Relaxed surfaces of ZnMn4O5 (I4/m)

Miller indices refer to the conventional cell with roughly a = 7.0 Å, c = 4.4 Å. A slab's termination, or an adsorbate's site, needn't be the most stable one. Unless it was free, the lattice is the bulk crystal's, which may come from another functional.

A (001) slab (40 Mn, 50 O and 10 Zn atoms), relaxed in r2SCAN+U:
100
Lattice="6.9449 0 0 -0.0966 13.9701 0 0 0 23.1347" pbc="T T F"
O 4.9 0.661 7.167
Mn 2.744 1.402 7.174
O 0.653 2.06 7.158
Mn 5.535 2.757 7.163
O 3.451 3.493 7.172
Mn 1.346 4.215 7.174
O 6.246 4.932 7.164
Mn 4.145 5.585 7.163
O 2 6.324 7.16
Zn -0.047 6.983 7.25
O 4.852 7.646 7.167
Mn 2.696 8.387 7.174
O 0.605 9.045 7.158
Mn 5.487 9.742 7.163
O 3.402 10.478 7.172
Mn 1.298 11.2 7.174
O 6.198 11.917 7.164
Mn 4.097 12.57 7.163
O 1.952 13.309 7.16
Zn -0.095 13.968 7.25
Zn 3.473 3.506 9.325
Zn 3.425 10.491 9.325
O 0.026 0.014 9.389
Mn 4.881 0.718 9.37
O 2.817 1.454 9.358
Mn 0.707 2.102 9.353
O 5.52 2.833 9.35
O 1.428 4.177 9.359
Mn 6.243 4.908 9.367
O 4.131 5.557 9.352
Mn 2.068 6.293 9.351
O -0.022 6.999 9.389
Mn 4.833 7.704 9.37
O 2.768 8.439 9.358
Mn 0.659 9.088 9.353
O 5.472 9.818 9.35
O 1.379 11.162 9.359
Mn 6.195 11.893 9.367
O 4.083 12.542 9.352
Mn 2.02 13.279 9.351
Zn 0.05 0.025 11.567
O 4.943 0.689 11.572
Mn 2.819 1.442 11.574
O 0.702 2.084 11.564
Mn 5.573 2.811 11.56
O 3.498 3.517 11.567
Mn 1.423 4.224 11.575
O 6.294 4.951 11.57
Mn 4.177 5.592 11.561
O 2.053 6.345 11.562
Zn 0.001 7.01 11.567
O 4.895 7.674 11.572
Mn 2.77 8.427 11.574
O 0.653 9.069 11.564
Mn 5.525 9.796 11.56
O 3.45 10.502 11.567
Mn 1.375 11.209 11.575
O 6.246 11.936 11.57
Mn 4.129 12.577 11.561
O 2.005 13.331 11.562
O 0.073 0.036 13.746
O 0.025 7.021 13.746
Mn 4.928 0.741 13.784
O 2.865 1.478 13.783
Mn 0.753 2.126 13.768
O 5.568 2.858 13.776
Zn 3.523 3.529 13.81
O 1.476 4.202 13.784
Mn 6.289 4.932 13.781
O 4.179 5.581 13.777
Mn 2.115 6.316 13.765
Mn 4.88 7.726 13.784
O 2.817 8.463 13.783
Mn 0.705 9.111 13.768
O 5.52 9.843 13.776
Zn 3.475 10.514 13.81
O 1.428 11.187 13.784
Mn 6.24 11.917 13.781
O 4.131 12.566 13.777
Mn 2.066 13.301 13.765
Zn 0.098 0.052 15.885
Zn 0.05 7.037 15.885
O 4.996 0.71 15.975
Mn 2.851 1.449 15.971
O 0.75 2.103 15.971
Mn 5.65 2.819 15.961
O 3.545 3.541 15.962
Mn 1.461 4.278 15.971
O 6.343 4.975 15.977
Mn 4.252 5.633 15.961
O 2.096 6.373 15.967
O 4.947 7.695 15.975
Mn 2.802 8.434 15.971
O 0.701 9.088 15.971
Mn 5.601 9.804 15.961
O 3.497 10.526 15.962
Mn 1.412 11.263 15.971
O 6.295 11.96 15.977
Mn 4.204 12.618 15.961
O 2.048 13.359 15.967

A (130) slab (40 Mn, 50 O and 10 Zn atoms), relaxed in r2SCAN+U:
100
Lattice="8.8393 0 0 -2.3069 11.015 0 0 0 23.1931" pbc="T T F"
O -0.06 2.147 7.16
O 4.36 2.147 7.16
Mn 2.144 2.157 7.206
Mn 6.564 2.157 7.206
Mn -0.078 4.373 7.222
O 2.133 4.385 7.245
Mn 4.342 4.373 7.222
O 6.552 4.385 7.245
O -0.104 6.649 7.19
Mn 2.099 6.612 7.203
O 4.316 6.649 7.19
Mn 6.518 6.612 7.203
O 2.097 8.777 7.228
O 6.517 8.777 7.228
O -0.127 10.897 7.203
Mn 2.08 10.928 7.197
O 4.293 10.897 7.203
Mn 6.5 10.928 7.197
Zn -0.115 8.769 7.302
Zn 4.304 8.769 7.302
Mn -0.042 2.194 9.375
O 2.168 2.229 9.362
Mn 4.377 2.194 9.375
O 6.588 2.229 9.362
O -0.059 4.392 9.383
Zn 2.15 4.396 9.369
O 4.361 4.392 9.383
Zn 6.57 4.396 9.369
O 2.136 6.544 9.41
O 6.555 6.544 9.41
Mn -0.071 6.578 9.398
Mn 4.349 6.578 9.398
O -0.101 8.774 9.4
Mn 2.105 8.8 9.415
O 4.319 8.774 9.4
Mn 6.524 8.8 9.415
Mn -0.104 10.99 9.397
O 2.102 11.008 9.439
Mn 4.316 10.99 9.397
O 6.521 11.008 9.439
O 2.165 4.393 11.526
O 6.585 4.393 11.526
Zn 0 0 11.597
O 2.21 0 11.597
Zn 4.42 0 11.597
O 6.629 0 11.597
O -0.014 2.151 11.587
Mn 2.199 2.192 11.569
O 4.405 2.151 11.587
Mn 6.618 2.192 11.569
Mn -0.047 4.413 11.584
Mn 4.372 4.413 11.584
Mn 2.16 6.602 11.609
Mn 6.58 6.602 11.609
Mn -0.086 8.823 11.624
Mn 4.334 8.823 11.624
O 2.127 8.864 11.606
O 6.547 8.864 11.606
O -0.053 6.622 11.667
O 4.367 6.622 11.667
O 0.011 0.007 13.754
Mn 2.217 0.025 13.796
O 4.431 0.007 13.754
Mn 6.637 0.025 13.796
Mn 0.008 2.215 13.779
O 2.214 2.241 13.793
Mn 4.428 2.215 13.779
O 6.634 2.241 13.793
Mn 2.184 4.437 13.796
Mn 6.603 4.437 13.796
O -0.023 4.471 13.783
O 4.397 4.471 13.783
Zn -0.037 6.619 13.824
O 2.172 6.623 13.81
Zn 4.382 6.619 13.824
O 6.591 6.623 13.81
O -0.056 8.786 13.831
Mn 2.155 8.821 13.819
O 4.364 8.786 13.831
Mn 6.575 8.821 13.819
Zn 2.228 2.246 15.891
Zn 6.648 2.246 15.891
O -0.02 6.63 15.949
O 4.4 6.63 15.949
Mn 0.033 0.087 15.996
O 2.239 0.118 15.99
Mn 4.452 0.087 15.996
O 6.659 0.118 15.99
O 0.016 2.239 15.965
O 4.435 2.239 15.965
Mn 0.014 4.403 15.99
O 2.217 4.366 16.003
Mn 4.434 4.403 15.99
O 6.636 4.366 16.003
Mn 2.19 6.642 15.971
Mn 6.61 6.642 15.971
Mn -0.032 8.858 15.987
O 2.172 8.868 16.033
Mn 4.388 8.858 15.987
O 6.592 8.868 16.033

A (100) slab (24 Mn, 30 O and 6 Zn atoms), relaxed in r2SCAN+U:
60
Lattice="8.2453 0 0 3.5487 7.4884 0 0 0 24.0907" pbc="T T F"
Mn 2.635 1.612 7.237
O 9.701 3.512 7.188
Mn 8.532 5.356 7.237
O 7.353 7.257 7.188
Mn 5.403 0.815 7.933
Mn 3.055 4.559 7.933
O 4.243 2.699 7.993
O 10.14 6.443 7.993
O 7.024 1.846 8.643
O 4.676 5.591 8.643
Zn 5.841 3.714 8.691
Zn 11.738 7.458 8.691
O 1.647 1.05 9.039
O 7.544 4.794 9.039
Mn 8.791 2.969 9.073
Mn 6.443 6.713 9.073
O 4.646 0.361 10.036
Mn 3.535 2.278 10.012
O 2.297 4.106 10.036
Mn 9.432 6.022 10.012
Mn 6.461 1.504 10.703
O 5.305 3.391 10.694
Mn 4.113 5.248 10.703
O 11.202 7.135 10.694
Mn 1.166 0.785 11.306
O 8.263 2.67 11.324
Mn 7.063 4.53 11.306
O 5.914 6.414 11.324
Zn 4.081 0.02 12.045
O 2.907 1.892 12.045
Zn 9.978 3.764 12.045
O 8.804 5.636 12.045
O 5.797 1.115 12.767
Mn 4.649 2.999 12.785
O 3.449 4.859 12.767
Mn 10.546 6.743 12.785
O 0.509 0.393 13.397
Mn 7.599 2.281 13.388
O 6.406 4.138 13.397
Mn 5.25 6.025 13.388
Mn 2.28 1.507 14.078
O 9.414 3.423 14.055
Mn 8.177 5.251 14.078
O 7.066 7.167 14.055
Mn 5.269 0.815 15.018
Mn 2.92 4.56 15.018
O 4.167 2.735 15.051
O 10.064 6.479 15.051
Zn 8.219 0.071 15.399
O 7.036 1.938 15.448
Zn 5.87 3.815 15.399
O 4.687 5.682 15.448
O 1.572 1.086 16.098
O 7.469 4.83 16.098
Mn 8.656 2.969 16.157
Mn 6.308 6.714 16.157
O 4.358 0.272 16.903
Mn 3.179 2.172 16.853
O 2.01 4.016 16.903
Mn 9.076 5.917 16.853
